Relaxed surfaces of InNb3O9 (P21/m)

Miller indices refer to the conventional cell with roughly a = 5.1 Å, b = 7.4 Å, c = 8.2 Å, beta = 92.0°. A slab's termination, or an adsorbate's site, needn't be the most stable one. Unless it was free, the lattice is the bulk crystal's, which may come from another functional.

A (10-2) slab (8 In, 24 Nb and 72 O atoms), relaxed in r2SCAN with the first 42 atoms held:
104
Lattice="7.3928 0 0 0 12.9752 0 0 0 27.3177" pbc="T T F"
O 5.545 12.668 11.519
In 5.545 6.685 11.555
O 0.453 11.064 11.729
O 3.243 11.064 11.729
Nb 3.764 3.606 11.761
Nb 7.325 3.606 11.761
Nb 0 0 12.027
Nb 3.696 0 12.027
O 5.545 4.46 11.958
O 1.848 8.515 12.096
O 4.15 1.912 12.325
O 6.939 1.912 12.325
Nb 0.067 9.369 12.293
Nb 3.629 9.369 12.293
O 1.848 0.307 12.534
In 1.848 6.29 12.498
O 5.545 9.805 12.806
O 4.091 7.34 13.052
O 6.999 7.34 13.052
O 0.515 4.45 13.399
O 3.181 4.45 13.399
O 4.211 12.466 13.918
O 6.878 12.466 13.918
O 0.394 9.576 14.266
O 3.302 9.576 14.266
O 1.848 7.111 14.512
O 5.545 3.633 14.783
In 5.545 10.626 14.819
O 0.453 2.029 14.993
O 3.243 2.029 14.993
Nb 3.764 7.547 15.025
Nb 7.325 7.547 15.025
O 5.545 8.401 15.222
Nb 0 3.941 15.291
Nb 3.696 3.941 15.291
O 1.848 12.455 15.36
Nb 0.067 0.334 15.557
Nb 3.629 0.334 15.557
O 4.15 5.852 15.589
O 6.939 5.852 15.589
O 1.848 4.248 15.798
In 1.848 10.231 15.762
O 4.279 4.577 7.536
O 6.81 4.577 7.536
O 1.848 12.736 7.586
O 5.545 0.115 7.932
O 0.139 1.831 7.933
O 3.557 1.831 7.933
O 5.545 8.886 8.115
In 5.545 2.927 8.247
O 0.35 7.288 8.168
O 3.346 7.288 8.168
O 3.828 10.925 8.31
O 7.261 10.925 8.31
Nb 0.062 12.85 8.321
Nb 3.635 12.85 8.321
O 1.848 4.814 8.752
Nb 3.753 9.044 8.802
Nb 7.336 9.044 8.802
Nb 0.003 5.549 8.91
Nb 3.693 5.549 8.91
In 1.848 2.714 8.953
O 1.848 9.3 9.038
O 5.545 6.089 9.531
O 4.104 3.549 9.845
O 6.985 3.549 9.845
O 0.399 0.218 10.092
O 3.298 0.218 10.092
O 4.233 8.62 10.593
O 6.856 8.62 10.593
O 0.351 5.727 11.016
O 3.345 5.727 11.016
O 1.848 3.165 11.15
O 5.545 0.776 16.167
O 4.048 11.188 16.302
O 7.042 11.188 16.302
O 0.537 8.296 16.725
O 3.159 8.296 16.725
O 4.095 3.723 17.226
O 6.994 3.723 17.226
O 0.408 0.391 17.473
O 3.289 0.391 17.473
O 1.848 10.827 17.787
O 5.545 7.616 18.28
In 5.545 1.227 18.365
Nb 3.699 11.367 18.408
Nb 7.39 11.367 18.408
Nb 0.057 7.872 18.516
Nb 3.64 7.872 18.516
O 5.545 12.101 18.566
Nb 3.758 4.066 18.997
Nb 7.331 4.066 18.997
O 0.132 5.991 19.008
O 3.565 5.991 19.008
In 1.848 1.013 19.071
O 4.046 9.628 19.15
O 7.043 9.628 19.15
O 1.848 8.03 19.203
O 3.835 2.11 19.384
O 7.254 2.11 19.384
O 1.848 3.825 19.386
O 5.545 4.18 19.732
O 0.583 12.339 19.781
O 3.114 12.339 19.781

A (001) slab (4 In, 12 Nb and 36 O atoms), relaxed in r2SCAN with the first 22 atoms held:
52
Lattice="5.1169 0 0 0 7.3928 0 0 0 30.8429" pbc="T T F"
O 1.42 4.15 12.273
O 1.42 6.939 12.273
O 4.061 0.515 13.064
O 4.061 3.181 13.064
Nb 2.366 3.764 13.788
Nb 2.366 7.325 13.788
O 1.703 1.848 13.905
O 3.149 5.545 14.181
In 4.903 1.848 14.932
O 0.948 4.091 15.176
O 0.948 6.999 15.176
O 3.444 0.394 15.667
O 3.444 3.302 15.667
In 4.606 5.545 15.91
O 1.243 1.848 16.662
O 2.689 5.545 16.938
Nb 2.026 0.067 17.055
Nb 2.026 3.629 17.055
O 0.331 4.211 17.778
O 0.331 6.878 17.778
O 2.972 0.453 18.57
O 2.972 3.243 18.57
O 3.887 3.934 7.529
O 3.887 7.156 7.529
O 1.895 5.545 7.851
O 1.893 1.848 7.956
In 4.971 5.545 8.197
Nb 2.389 0.096 8.543
Nb 2.389 3.6 8.543
O 0.671 4.071 9.567
O 0.671 7.018 9.567
O 3.243 0.287 10.131
O 3.243 3.41 10.131
O 0.25 1.848 11.107
Nb 4.897 3.699 11.275
Nb 4.897 7.391 11.275
O 4.315 5.545 11.431
O 0.077 1.848 19.412
Nb 4.611 0.002 19.568
Nb 4.611 3.694 19.568
O 4.142 5.545 19.735
O 1.149 3.983 20.712
O 1.149 7.106 20.712
O 3.721 0.374 21.276
O 3.721 3.322 21.276
Nb 2.003 3.793 22.3
Nb 2.003 7.296 22.3
In 4.538 1.848 22.646
O 2.499 5.545 22.887
O 2.497 1.848 22.992
O 0.505 0.237 23.314
O 0.505 3.459 23.314

A (102) slab (8 In, 24 Nb and 72 O atoms), relaxed in r2SCAN with the first 46 atoms held:
104
Lattice="7.3928 0 0 0 13.351 0 0 0 27.0272" pbc="T T F"
O 4.211 3.578 11.035
O 6.878 3.578 11.035
O 0.394 13.177 11.308
O 3.302 13.177 11.308
Nb 0.067 1.799 11.518
Nb 3.629 1.799 11.518
In 1.848 11.577 11.636
O 5.545 5.882 11.733
O 5.545 1.206 11.837
Nb 0 5.321 11.927
Nb 3.696 5.321 11.927
O 1.848 9.436 12.018
O 1.848 4.761 12.122
In 5.545 12.417 12.219
Nb 3.764 8.844 12.337
Nb 7.325 8.844 12.337
O 4.091 10.816 12.547
O 6.999 10.816 12.547
O 0.515 7.065 12.82
O 3.181 7.065 12.82
O 5.545 8.473 13.132
O 0.453 1.997 13.293
O 3.243 1.997 13.293
O 4.15 4.631 13.735
O 6.939 4.631 13.735
O 1.848 11.506 13.896
O 4.211 12.914 14.207
O 6.878 12.914 14.207
O 0.394 9.162 14.48
O 3.302 9.162 14.48
Nb 0.067 11.135 14.69
Nb 3.629 11.135 14.69
In 1.848 7.562 14.808
O 5.545 1.867 14.905
O 5.545 10.542 15.009
Nb 0 1.306 15.1
Nb 3.696 1.306 15.1
O 1.848 5.422 15.19
O 1.848 0.746 15.294
In 5.545 8.402 15.391
Nb 3.764 4.829 15.51
Nb 7.325 4.829 15.51
O 4.091 6.802 15.719
O 6.999 6.802 15.719
O 0.515 3.05 15.993
O 3.181 3.05 15.993
O 4.119 12.464 7.418
O 6.97 12.464 7.418
O 1.848 5.875 7.541
O 3.973 7.633 7.968
O 7.116 7.633 7.968
O 0.241 3.79 8.211
O 3.455 3.79 8.211
O 1.848 9.298 8.203
O 5.545 5.26 8.29
Nb 0.108 5.778 8.342
Nb 3.588 5.778 8.342
O 5.545 9.884 8.284
O 1.848 0.291 8.725
In 1.848 2.443 8.665
Nb 3.725 9.409 8.754
Nb 7.364 9.409 8.754
Nb 3.772 12.889 9.045
Nb 7.318 12.889 9.045
In 5.545 3.123 9.089
O 4.119 1.51 9.386
O 6.97 1.51 9.386
O 0.512 11.046 9.682
O 3.184 11.046 9.682
O 5.545 12.481 9.941
O 0.431 6.002 10.108
O 3.266 6.002 10.108
O 4.066 8.685 10.497
O 7.023 8.685 10.497
O 1.848 2.245 10.8
O 5.545 4.383 16.227
O 0.37 11.293 16.53
O 3.326 11.293 16.53
O 4.127 0.626 16.919
O 6.962 0.626 16.919
O 1.848 7.497 17.086
O 4.209 8.932 17.345
O 6.881 8.932 17.345
O 0.422 5.117 17.642
O 3.274 5.117 17.642
In 1.848 3.504 17.939
Nb 0.075 7.09 17.982
Nb 3.621 7.09 17.982
O 5.545 6.336 18.303
Nb 0.028 10.569 18.274
Nb 3.668 10.569 18.274
In 5.545 4.184 18.362
Nb 3.804 0.85 18.685
Nb 7.285 0.85 18.685
O 1.848 1.367 18.737
O 1.848 10.095 18.744
O 3.938 2.837 18.816
O 7.152 2.837 18.816
O 5.545 10.68 18.824
O 0.277 12.345 19.059
O 3.42 12.345 19.059
O 5.545 0.753 19.486
O 0.423 7.515 19.609
O 3.274 7.515 19.609

A (010) slab (4 In, 12 Nb and 36 O atoms), relaxed in r2SCAN with the first 22 atoms held:
52
Lattice="5.1169 0 0 0.2416 8.2772 0 0 0 29.5656" pbc="T T F"
O 0.815 1.782 12.42
O 1.431 4.384 12.54
O 1.904 7.287 12.481
Nb 0 0 12.935
Nb 2.849 5.772 12.867
Nb 2.51 2.505 13.002
O 3.928 3.893 13.329
O 3.455 0.99 13.388
O 4.544 6.496 13.45
O 0.56 0.195 14.783
O 1.726 2.899 14.783
In 0.27 4.628 14.783
O 2.186 5.655 14.783
O 4.544 6.496 16.116
O 3.455 0.99 16.178
O 3.928 3.893 16.237
Nb 0 0 16.631
Nb 2.51 2.505 16.564
Nb 2.849 5.772 16.698
O 1.431 4.384 17.025
O 0.815 1.782 17.146
O 1.904 7.287 17.084
O 2.08 5.629 7.448
O 1.575 2.778 7.453
In 0.416 4.508 7.786
O 3.618 0.983 8.499
O 4.537 6.507 8.553
O 3.841 3.877 8.723
Nb 2.499 2.412 9.002
Nb 2.83 5.768 9.163
Nb 5.236 8.227 9.438
O 1.819 7.264 9.598
O 0.895 1.531 9.718
O 1.396 4.28 9.703
O 3.195 2.569 11.03
O 3.59 5.383 11.031
O 4.556 8.02 11.066
In 5.024 3.689 11.217
O 4.797 8.117 18.332
In 5.061 3.578 18.377
O 3.164 2.589 18.499
O 3.589 5.343 18.504
O 1.24 4.267 19.769
O 0.635 1.769 19.985
O 1.524 6.989 20.131
Nb 2.748 5.634 20.236
Nb 2.347 2.498 20.288
Nb 5.216 8.255 20.759
O 3.246 1.043 20.899
O 4.092 6.628 21.005
O 3.169 3.957 21.21
O 0.468 0.238 22.321
